Relaxed structures: Fm-3m SrO(100) on Pca21 ZrO2(100)

2 cells of SrO(100) on 1 of ZrO2(100), with [010] along [010]; the film is strained by −1.2% and −1.7% in the plane and +1.0% along its normal. The learned potential PET-MAD placed the film on the substrate, for up to three pairs of terminations. DFT then relaxed up to 6 Å on each side of the interface, with the rest of the substrate held and the rest of the film rigid, and the same atoms of each slab alone.

The strained slab of Fm-3m SrO(100) alone (14 O and 14 Sr atoms), relaxed in r2SCAN+rVV10:
28
Lattice="5.0641 0 0 0 5.0854 0 0 0 28.8" pbc="T T F"
Sr 1.158 0.299 6.645
Sr 3.69 2.842 6.645
O 3.69 0.298 6.707
O 1.158 2.841 6.707
O 1.158 0.3 9.186
Sr 3.69 0.3 9.212
Sr 1.158 2.843 9.212
O 3.69 2.843 9.186
Sr 1.158 0.301 11.8
O 3.691 0.301 11.8
O 1.158 2.844 11.8
Sr 3.691 2.844 11.8
O 1.158 0.301 14.4
Sr 3.691 0.301 14.4
Sr 1.158 2.844 14.4
O 3.691 2.844 14.4
Sr 1.158 0.301 17
O 3.691 0.301 17
O 1.158 2.844 17
Sr 3.691 2.844 17
O 1.157 0.3 19.595
Sr 3.69 0.301 19.599
Sr 1.158 2.844 19.599
O 3.689 2.843 19.595
O 3.689 0.294 22.096
O 1.157 2.837 22.096
Sr 1.157 0.299 22.174
Sr 3.689 2.841 22.174
